Relaxed structures: Fm-3m Au(110) on Pbca ZnSb(001)

8 cells of Au(110) on 2 of ZnSb(001), with [1-12] along [110]; the film is strained by +2.9% and −3.1% in the plane and +0.5% along its normal. The learned potential PET-MAD placed the film on the substrate, for up to three pairs of terminations. DFT then relaxed up to 6 Å on each side of the interface, with the rest of the substrate held and the rest of the film rigid, and the same atoms of each slab alone.

The interface (Au64Sb48Zn48), relaxed in r2SCAN+rVV10:
160
Lattice="6.194 7.6915 0 -6.194 7.6915 0 0 0 48" pbc="T T F"
Sb -2.236 4.362 6.877
Sb -0.871 8.212 6.881
Sb 5.323 8.212 6.881
Sb -2.236 12.053 6.877
Zn -0.221 2.819 7.842
Zn -2.894 6.662 7.82
Zn 3.3 6.662 7.82
Zn -0.221 10.511 7.842
Sb 2.211 3.234 8.786
Sb -5.319 7.08 8.787
Sb 0.875 7.08 8.787
Sb 2.211 10.926 8.786
Zn -0.663 5.002 9.054
Zn -2.467 8.832 9.051
Zn 3.727 8.832 9.051
Zn -0.663 12.693 9.054
Zn 0.305 0.861 10.894
Zn -3.404 4.704 10.893
Zn 2.79 4.704 10.893
Zn 0.305 8.552 10.894
Sb -0.928 3.227 11.052
Sb -2.169 7.071 11.051
Sb 4.025 7.071 11.051
Sb -0.928 10.919 11.052
Sb 0.881 4.485 12.816
Sb -3.978 8.331 12.816
Sb 2.216 8.331 12.816
Sb 0.881 12.177 12.816
Zn -0.241 6.884 12.954
Zn -2.856 10.729 12.954
Zn 3.338 10.729 12.954
Zn -0.241 14.575 12.954
Zn 0.241 3.038 14.955
Zn -3.338 6.883 14.955
Zn 2.856 6.883 14.955
Zn 0.241 10.729 14.955
Sb -2.216 4.485 15.093
Sb -0.881 8.331 15.093
Sb 5.313 8.331 15.093
Sb -2.216 12.177 15.093
Sb 2.216 3.206 16.865
Sb -5.313 7.052 16.865
Sb 0.881 7.052 16.865
Sb 2.216 10.898 16.865
Zn -0.241 4.654 17.003
Zn -2.856 8.499 17.003
Zn 3.338 8.499 17.003
Zn -0.241 12.345 17.003
Zn 0.241 0.808 19.004
Zn -3.338 4.654 19.004
Zn 2.856 4.654 19.004
Zn 0.241 8.499 19.004
Sb -0.881 3.206 19.142
Sb -2.216 7.052 19.142
Sb 3.978 7.052 19.142
Sb -0.881 10.898 19.142
Sb 0.881 4.485 20.913
Sb -3.978 8.331 20.913
Sb 2.216 8.331 20.913
Sb 0.881 12.177 20.913
Zn -0.241 6.884 21.052
Zn -2.856 10.729 21.052
Zn 3.338 10.729 21.052
Zn -0.241 14.575 21.052
Zn 0.241 3.038 23.052
Zn -3.338 6.883 23.052
Zn 2.856 6.883 23.052
Zn 0.241 10.729 23.052
Sb -2.216 4.485 23.191
Sb -0.881 8.331 23.191
Sb 5.313 8.331 23.191
Sb -2.216 12.177 23.191
Sb 2.21 3.122 24.907
Sb 0.874 7.045 24.956
Sb -5.271 7.057 24.958
Sb 2.219 10.935 24.991
Zn -0.238 4.654 25.1
Zn 3.314 8.533 25.068
Zn -0.252 12.395 25.082
Zn -2.79 8.437 25.212
Zn 2.781 4.754 26.877
Zn 0.016 8.553 26.957
Zn 0.145 0.791 27.096
Zn -3.155 4.656 27.119
Sb 4.064 7.003 27.157
Sb -0.911 10.989 27.218
Sb -0.862 3.236 27.265
Sb -2.252 7.107 27.529
Sb 2.192 8.673 28.515
Sb 1.01 12.284 28.822
Sb 0.941 4.709 28.918
Zn -2.916 10.92 28.948
Sb -4.213 8.554 29.061
Zn -0.005 7.153 29.261
Zn 3.503 10.801 29.446
Zn 4.403 6.77 29.844
Au -0.191 1.043 30.908
Au -0.827 3.901 30.95
Au 1.298 10.584 30.902
Au 2.966 4.806 30.976
Au -1.747 6.709 31.031
Au 2.065 7.626 30.967
Au -2.49 9.493 31.02
Au 0.42 13.642 30.983
Au 3.709 9.693 32.248
Au -3.319 4.818 32.291
Au -0.175 8.642 32.348
Au -0.99 11.474 32.331
Au 1.394 2.886 32.415
Au -4.088 7.64 32.447
Au 0.617 5.766 32.474
Au 4.402 6.811 32.478
Au 1.36 10.564 33.801
Au 0.555 13.413 33.841
Au -0.201 1.004 33.881
Au -0.98 3.847 33.879
Au 2.936 4.798 33.902
Au -1.75 6.693 33.906
Au 2.133 7.75 33.855
Au -2.507 9.582 33.89
Au 1.359 2.885 35.32
Au -3.315 4.784 35.301
Au 0.589 5.773 35.33
Au 4.465 6.735 35.323
Au -4.084 7.672 35.323
Au -0.184 8.647 35.315
Au 3.665 9.621 35.292
Au -0.95 11.522 35.304
Au -0.195 0.956 36.772
Au -0.969 3.84 36.772
Au 2.902 4.801 36.772
Au -1.743 6.724 36.772
Au 2.128 7.686 36.772
Au -2.518 9.609 36.772
Au 1.354 10.57 36.772
Au 0.579 13.454 36.772
Au 1.352 2.878 38.203
Au -3.293 4.8 38.203
Au 0.578 5.762 38.203
Au 4.449 6.723 38.203
Au -4.067 7.685 38.203
Au -0.196 8.646 38.203
Au 3.675 9.608 38.203
Au -0.971 11.53 38.203
Au -0.194 0.953 39.775
Au -0.969 3.837 39.775
Au 2.903 4.798 39.775
Au -1.743 6.721 39.775
Au 2.128 7.683 39.775
Au -2.517 9.605 39.775
Au 1.354 10.567 39.775
Au 0.58 13.451 39.775
Au 1.356 2.877 41.062
Au -3.289 4.8 41.062
Au 0.582 5.761 41.062
Au 4.453 6.723 41.062
Au -4.064 7.684 41.062
Au -0.193 8.646 41.062
Au 3.679 9.607 41.062
Au -0.967 11.53 41.062

The strained slab of Fm-3m Au(110) alone (Au64), relaxed in r2SCAN+rVV10:
64
Lattice="6.194 7.6915 0 -6.194 7.6915 0 0 0 24" pbc="T T F"
Au -0.182 0.949 7.02
Au -0.957 3.833 7.02
Au 2.915 4.794 7.02
Au -1.731 6.717 7.02
Au 2.14 7.679 7.02
Au -2.505 9.601 7.02
Au 1.366 10.563 7.02
Au 0.592 13.447 7.02
Au 1.366 2.871 8.294
Au -3.28 4.794 8.294
Au 0.592 5.756 8.294
Au 4.463 6.717 8.294
Au -4.054 7.679 8.294
Au -0.182 8.64 8.294
Au 3.689 9.601 8.294
Au -0.957 11.524 8.294
Au -0.183 0.948 9.859
Au -0.957 3.833 9.859
Au 2.914 4.794 9.859
Au -1.731 6.717 9.859
Au 2.14 7.678 9.859
Au -2.506 9.601 9.859
Au 1.366 10.562 9.859
Au 0.591 13.447 9.859
Au 1.366 2.871 11.265
Au -3.28 4.794 11.265
Au 0.592 5.755 11.265
Au 4.463 6.716 11.265
Au -4.054 7.678 11.265
Au -0.183 8.639 11.266
Au 3.688 9.601 11.265
Au -0.957 11.524 11.265
Au -0.183 0.947 12.742
Au -0.957 3.832 12.742
Au 2.914 4.793 12.742
Au -1.731 6.716 12.742
Au 2.14 7.677 12.742
Au -2.506 9.6 12.742
Au 1.366 10.562 12.742
Au 0.591 13.446 12.742
Au 1.365 2.869 14.173
Au -3.281 4.792 14.173
Au 0.59 5.753 14.173
Au 4.462 6.715 14.173
Au -4.055 7.676 14.173
Au -0.184 8.638 14.173
Au 3.687 9.599 14.173
Au -0.958 11.522 14.173
Au -0.182 0.944 15.745
Au -0.956 3.828 15.745
Au 2.915 4.79 15.745
Au -1.731 6.713 15.745
Au 2.141 7.674 15.745
Au -2.505 9.597 15.745
Au 1.366 10.558 15.745
Au 0.592 13.443 15.745
Au 1.368 2.868 17.032
Au -3.277 4.791 17.032
Au 0.594 5.753 17.032
Au 4.465 6.714 17.032
Au -4.052 7.675 17.032
Au -0.18 8.637 17.032
Au 3.691 9.598 17.032
Au -0.955 11.521 17.032
